Relaxed surfaces of CuNi2O4 (I41/amd)

Miller indices refer to the conventional cell with roughly a = 5.9 Å, c = 7.7 Å. A slab's termination, or an adsorbate's site, needn't be the most stable one. Unless it was free, the lattice is the bulk crystal's, which may come from another functional.

A (001) slab with H added as an adsorbate (Cu12HNi24O48, net moment 13 μB), relaxed in r2SCAN with the first 43 atoms held:
85
Lattice="8.0307 0 0 0 8.0307 0 0 0 26.5566" pbc="T T F"
Cu 3.012 3.012 6.473
O 6.148 2.195 6.812
O 7.906 3.828 6.812
O 2.196 6.148 6.808
O 3.827 7.906 6.808
O 1.793 1.792 6.867
Ni 7.965 1.984 6.948
Ni 6.089 4.039 6.948
O 4.23 4.231 6.867
Ni 4.04 6.089 6.946
Ni 1.983 7.964 6.946
O 0.092 0.093 7.059
O 5.931 5.93 7.059
Cu 4.984 1.036 7.69
Cu 1.039 4.987 7.69
O 1.868 0.093 8.926
O 0.097 1.87 8.928
O 5.926 4.153 8.928
O 4.155 5.93 8.926
Ni 6.037 6.035 8.915
O 7.925 6.134 8.933
O 6.129 7.92 8.933
Ni 8.017 8.019 8.915
Ni 1.99 1.991 8.956
O 3.912 2.1 9.007
O 2.111 3.923 9.007
Ni 4.033 4.032 8.956
Cu 7.027 3.012 10.027
Cu 3.012 7.027 10.018
O 6.134 6.122 10.823
O 7.919 7.932 10.823
O 2.116 2.127 10.935
O 3.907 3.896 10.935
Ni 6.015 0.007 10.959
Ni 4.013 2.008 10.991
Ni 2.01 4.015 10.991
Ni 0.008 6.016 10.959
O 4.122 0.113 11.103
O 5.905 1.901 11.079
O 0.118 4.122 11.079
O 1.901 5.91 11.103
Cu 0.983 1.004 12.028
Cu 5.04 5.019 12.028
O 5.904 0.109 12.983
O 4.114 1.9 12.954
O 1.901 4.129 12.958
O 0.115 5.925 12.977
Ni 6.016 2.002 13.08
O 6.15 3.901 13.127
Ni 0.008 4.021 13.078
Ni 2.012 6.024 13.062
O 3.913 6.136 13.12
O 2.121 7.908 13.106
Ni 4.013 8.029 13.062
O 7.927 2.097 13.225
Cu 3.023 3.027 14.063
Cu 7.013 7.017 14.051
O 2.113 6.12 15.029
O 3.907 7.935 15.031
Ni 1.983 0.023 15.098
O 0.088 0.145 15.142
O 1.861 1.924 15.143
Ni 8.011 2.026 15.126
O 6.124 2.106 15.087
O 7.939 3.91 15.084
Ni 6.039 4.002 15.13
Ni 4.037 6.002 15.126
O 4.152 4.103 15.2
O 5.933 5.887 15.196
Cu 4.951 0.976 16.332
Cu 1.034 5.086 16.333
O 0.043 1.966 17.004
Ni 7.947 0.062 17.124
Ni 1.946 2.092 17.126
O 1.771 0.239 17.213
Ni 3.997 3.929 17.174
O 5.961 4.079 17.205
O 4.236 5.803 17.247
Ni 6.11 6.042 17.171
O 3.787 2.117 17.282
O 2.156 3.91 17.267
O 7.922 6.251 17.278
O 6.129 7.885 17.263
H 6.615 3.427 17.517
Cu 3.006 7.042 17.568

A (001) slab with CH3 added as an adsorbate (CCu12H3Ni24O48, net moment 13 μB), relaxed in r2SCAN with the first 43 atoms held:
88
Lattice="8.0307 0 0 0 8.0307 0 0 0 26.5566" pbc="T T F"
Cu 3.012 3.012 6.473
O 6.148 2.195 6.812
O 7.906 3.828 6.812
O 2.196 6.148 6.808
O 3.827 7.906 6.808
O 1.793 1.792 6.867
Ni 7.965 1.984 6.948
Ni 6.089 4.039 6.948
O 4.23 4.231 6.867
Ni 4.04 6.089 6.946
Ni 1.983 7.964 6.946
O 0.092 0.093 7.059
O 5.931 5.93 7.059
Cu 4.984 1.036 7.69
Cu 1.039 4.987 7.69
O 1.868 0.093 8.926
O 0.097 1.87 8.928
O 5.926 4.153 8.928
O 4.155 5.93 8.926
Ni 6.037 6.035 8.915
O 7.925 6.134 8.933
O 6.129 7.92 8.933
Ni 8.017 8.019 8.915
Ni 1.99 1.991 8.956
O 3.912 2.1 9.007
O 2.111 3.923 9.007
Ni 4.033 4.032 8.956
Cu 7.027 3.012 10.027
Cu 3.012 7.027 10.018
O 6.134 6.122 10.823
O 7.919 7.932 10.823
O 2.116 2.127 10.935
O 3.907 3.896 10.935
Ni 6.015 0.007 10.959
Ni 4.013 2.008 10.991
Ni 2.01 4.015 10.991
Ni 0.008 6.016 10.959
O 4.122 0.113 11.103
O 5.905 1.901 11.079
O 0.118 4.122 11.079
O 1.901 5.91 11.103
Cu 0.983 1.004 12.028
Cu 5.04 5.019 12.028
O 5.902 0.109 12.987
O 4.116 1.902 12.955
O 1.901 4.13 12.962
O 0.111 5.923 12.977
Ni 6.014 2.004 13.08
O 6.147 3.903 13.129
Ni 0.005 4.022 13.079
Ni 2.011 6.023 13.061
O 3.915 6.133 13.125
O 2.123 7.906 13.099
Ni 4.014 8.03 13.062
O 7.922 2.102 13.213
Cu 3.036 3.038 14.066
Cu 7.003 7.004 14.056
O 2.106 6.126 15.029
O 3.903 7.942 15.03
Ni 1.984 0.022 15.089
O 0.092 0.138 15.125
O 1.869 1.919 15.124
Ni 8.017 2.019 15.109
O 6.127 2.107 15.086
O 7.937 3.907 15.084
Ni 6.048 3.993 15.149
Ni 4.034 6.006 15.127
O 4.165 4.104 15.225
O 5.932 5.875 15.222
Cu 4.933 1.022 16.321
Cu 0.989 5.105 16.322
O 0.06 1.948 16.962
Ni 7.935 0.068 17.107
Ni 1.94 2.104 17.108
O 1.753 0.255 17.214
Ni 3.955 3.983 17.189
O 4.188 5.85 17.243
Ni 6.056 6.084 17.186
O 6.113 7.922 17.247
O 3.78 2.163 17.297
O 2.118 3.926 17.251
O 7.876 6.259 17.293
O 5.895 4.145 17.353
Cu 2.968 7.071 17.599
H 6.245 2.544 18.61
C 6.428 3.617 18.57
H 7.502 3.796 18.602
H 5.945 4.107 19.423
